Relaxed surfaces of Sb2TeSe2 (R-3m)

Miller indices refer to the conventional cell with roughly a = 4.2 Å, c = 30.7 Å. A slab's termination, or an adsorbate's site, needn't be the most stable one. Unless it was free, the lattice is the bulk crystal's, which may come from another functional.

A (0001) slab (4 Sb, 4 Se and 2 Te atoms), relaxed in r2SCAN+rVV10:
10
Lattice="4.1416 0 0 -2.0708 3.5867 0 0 0 31.1611" pbc="T T F"
Se 0 0 7.156
Sb 2.071 1.196 8.636
Te 0 2.391 10.689
Sb 0 0 12.732
Se 2.071 1.196 14.23
Se 0 2.391 16.931
Sb 0 0 18.429
Te 2.071 1.196 20.472
Sb 0 2.391 22.525
Se 0 0 24.005

A (0001) slab (6 Sb, 6 Se and 3 Te atoms), relaxed in r2SCAN+rVV10 with the first 5 atoms held:
15
Lattice="4.1416 0 0 -2.0708 3.5867 0 0 0 40.8737" pbc="T T F"
Se 0 2.391 16.853
Sb 0 0 18.369
Te 2.071 1.196 20.437
Sb 0 2.391 22.505
Se 0 0 24.021
Se 0 0 7.087
Sb 2.071 1.196 8.566
Te 0 2.391 10.621
Sb 0 0 12.663
Se 2.071 1.196 14.162
Se 2.071 1.196 26.712
Sb 0 2.391 28.211
Te 0 0 30.252
Sb 2.071 1.196 32.307
Se 0 2.391 33.787
